Relaxed structures from a DFT study of Al on Si's site next to B on Si's site in Si (Fd-3m)

They can include metastable forms, forms that only their symmetry keeps from distorting, and reference structures, such as a clean host or a free molecule. Many lattices were held, and may come from another functional. Learned potentials proposed many of the starting structures, and made any amorphous part.

A supercell with the defect (1 Al, 1 B and 214 Si atoms, charge -1, net moment 1 μB), relaxed in HSE06:
216
Lattice="16.3327 0 0 0 0 16.3327 0 -16.3327 0" pbc="T T T"
Si 0.679 -15.655 0.677
Si 6.119 -15.655 0.673
Si 11.575 -15.655 0.675
Si 3.401 -12.932 0.678
Si 8.849 -12.934 0.679
Si 14.293 -12.935 0.675
Si 0.679 -10.214 0.674
Si 6.125 -10.209 0.681
Si 11.573 -10.21 0.678
Si 3.401 -7.485 0.683
Si 8.848 -7.486 0.679
Si 14.294 -7.48 0.671
Si 0.679 -4.761 0.678
Si 6.124 -4.762 0.683
Si 11.572 -4.762 0.676
Si 3.4 -2.041 0.679
Si 8.853 -2.04 0.674
Si 14.293 -2.04 0.678
Si 4.764 -14.292 2.041
Si 10.212 -14.294 2.041
Si 15.652 -14.294 2.042
Si 2.04 -11.564 2.038
Si 7.486 -11.57 2.041
Si 12.932 -11.573 2.041
Si 4.762 -8.845 2.044
Si 10.209 -8.849 2.041
Si 15.651 -8.848 2.04
Si 2.038 -6.121 2.045
Si 7.483 -6.124 2.043
Si 12.932 -6.125 2.039
Si 4.76 -3.4 2.045
Si 10.204 -3.401 2.037
Si 15.652 -3.401 2.043
Si 2.039 -0.681 2.044
Si 7.488 -0.679 2.04
Si 12.932 -0.68 2.042
Si 3.401 -15.651 3.405
Si 8.855 -15.654 3.409
Si 14.295 -15.657 3.409
Si 0.68 -12.922 3.396
Si 6.125 -12.931 3.403
Si 11.574 -12.935 3.406
Si 3.401 -10.205 3.405
Si 8.847 -10.209 3.403
Si 14.294 -10.217 3.408
Si 0.676 -7.481 3.407
Si 6.122 -7.483 3.406
Si 11.57 -7.487 3.402
Si 3.394 -4.755 3.412
Si 8.844 -4.762 3.403
Si 14.289 -4.762 3.403
Si 0.676 -2.038 3.409
Si 6.122 -2.038 3.405
Si 11.56 -2.041 3.394
Si 12.914 -3.398 4.75
Si 2.036 -14.278 4.754
Si 7.487 -14.292 4.764
Si 12.934 -14.296 4.772
Si 4.763 -11.567 4.765
Si 10.209 -11.571 4.763
Si 15.65 -11.586 4.78
Si 2.038 -8.842 4.768
Si 7.483 -8.846 4.765
Si 12.932 -8.849 4.765
Si 4.758 -6.12 4.769
Si 10.206 -6.125 4.764
Si 15.654 -6.111 4.776
Si 2.032 -3.392 4.784
Si 7.481 -3.399 4.768
Si 4.753 -0.682 4.774
Si 10.223 -0.678 4.779
Si 15.652 -0.681 4.781
Si 6.123 -15.65 6.126
Si 0.698 -15.638 6.121
Si 3.404 -12.93 6.124
Si 8.848 -12.931 6.126
Si 0.68 -10.21 6.128
Si 6.123 -10.205 6.127
Si 11.57 -10.211 6.126
Si 3.393 -7.475 6.134
Si 8.844 -7.485 6.126
Si 14.29 -7.483 6.127
Si 6.115 -4.756 6.133
Si 11.568 -4.765 6.123
Si 14.272 -2.058 6.117
Si 3.377 -2.02 6.15
Si 8.849 -2.041 6.127
Si 11.599 -15.66 6.154
Si 14.3 -12.963 6.156
Si 0.658 -4.733 6.154
Si 4.774 -14.279 7.491
Si 10.213 -14.294 7.485
Si 15.649 -14.345 7.532
Si 2.04 -11.574 7.488
Si 7.489 -11.565 7.487
Si 12.934 -11.576 7.487
Si 10.204 -8.851 7.487
Si 4.758 -8.842 7.49
Si 15.653 -8.844 7.489
Si 2.031 -6.102 7.496
Si 7.482 -6.121 7.489
Si 12.916 -6.135 7.491
Si 4.743 -3.393 7.495
Si 10.211 -3.402 7.487
Si 15.613 -3.369 7.516
Si 7.483 -0.681 7.488
Si 12.98 -0.677 7.53
Si 2.013 -0.647 7.514
Si 8.85 -15.654 8.848
Si 3.406 -15.638 8.829
Si 11.591 -12.953 8.847
Si 0.684 -12.946 8.844
Si 6.131 -12.922 8.847
Si 3.399 -10.21 8.848
Si 8.853 -10.214 8.848
Si 14.294 -10.211 8.848
Si 11.561 -7.493 8.847
Si 8.849 -4.761 8.848
Si 14.274 -4.766 8.83
Si 11.582 -2.045 8.843
Si 0.677 -7.477 8.851
Si 6.12 -7.482 8.851
Si 3.374 -4.733 8.87
Si 6.118 -2.038 8.851
Si 14.435 -15.799 8.987
Al 0.506 -1.864 9.022
Si 1.995 -14.345 10.211
Si 7.484 -14.294 10.207
Si 12.968 -14.331 10.19
Si 4.747 -11.585 10.21
Si 10.222 -11.582 10.206
Si 15.656 -11.578 10.204
Si 2.039 -8.845 10.208
Si 7.487 -8.848 10.209
Si 12.933 -8.846 10.207
Si 4.752 -6.111 10.206
Si 10.225 -6.108 10.21
Si 15.652 -6.105 10.207
Si 2.012 -3.369 10.247
Si 7.485 -3.401 10.208
Si 12.981 -3.355 10.213
Si 4.746 -0.681 10.207
Si 10.216 -0.684 10.205
B 15.517 -0.549 10.342
Si 0.54 -15.799 11.424
Si 14.432 -1.898 11.428
Si 6.118 -15.657 11.564
Si 11.588 -15.659 11.563
Si 3.371 -12.963 11.56
Si 14.299 -12.951 11.561
Si 8.852 -12.936 11.565
Si 0.679 -10.212 11.566
Si 6.118 -10.216 11.566
Si 11.576 -10.213 11.566
Si 3.4 -7.483 11.57
Si 8.857 -7.479 11.566
Si 14.297 -7.478 11.563
Si 0.697 -4.766 11.586
Si 6.124 -4.761 11.571
Si 11.601 -4.731 11.561
Si 3.41 -2.057 11.588
Si 8.85 -2.04 11.567
Si 4.755 -14.296 12.925
Si 10.216 -14.297 12.925
Si 15.669 -14.332 12.891
Si 2.041 -11.576 12.926
Si 7.487 -11.573 12.927
Si 12.937 -11.579 12.923
Si 4.762 -8.848 12.928
Si 10.213 -8.848 12.927
Si 15.653 -8.846 12.926
Si 2.036 -6.135 12.944
Si 7.488 -6.125 12.928
Si 12.935 -6.116 12.924
Si 4.777 -3.397 12.946
Si 10.214 -3.402 12.927
Si 15.647 -3.355 12.878
Si 1.996 -0.677 12.88
Si 7.485 -0.681 12.927
Si 12.965 -0.697 12.895
Si 3.372 -15.66 14.261
Si 8.851 -15.655 14.286
Si 14.297 -15.659 14.272
Si 0.68 -12.952 14.269
Si 6.122 -12.935 14.286
Si 11.575 -12.935 14.285
Si 3.4 -10.211 14.289
Si 8.85 -10.21 14.287
Si 14.294 -10.214 14.284
Si 0.68 -7.493 14.298
Si 6.125 -7.486 14.29
Si 11.575 -7.483 14.285
Si 3.405 -4.765 14.292
Si 8.85 -4.762 14.288
Si 14.299 -4.732 14.259
Si 0.684 -2.045 14.278
Si 6.133 -2.041 14.3
Si 11.588 -2.041 14.271
Si 2.041 -14.294 15.646
Si 7.486 -14.294 15.649
Si 12.936 -14.297 15.644
Si 10.211 -11.572 15.649
Si 15.653 -11.583 15.638
Si 12.934 -8.849 15.646
Si 10.21 -6.125 15.649
Si 15.65 -6.109 15.635
Si 2.041 -3.402 15.65
Si 12.934 -3.401 15.645
Si 4.748 -0.678 15.637
Si 10.22 -0.681 15.64
Si 15.655 -0.684 15.643
Si 4.763 -11.57 15.651
Si 2.04 -8.851 15.656
Si 7.486 -8.848 15.651
Si 4.763 -6.124 15.655
Si 7.491 -3.402 15.657
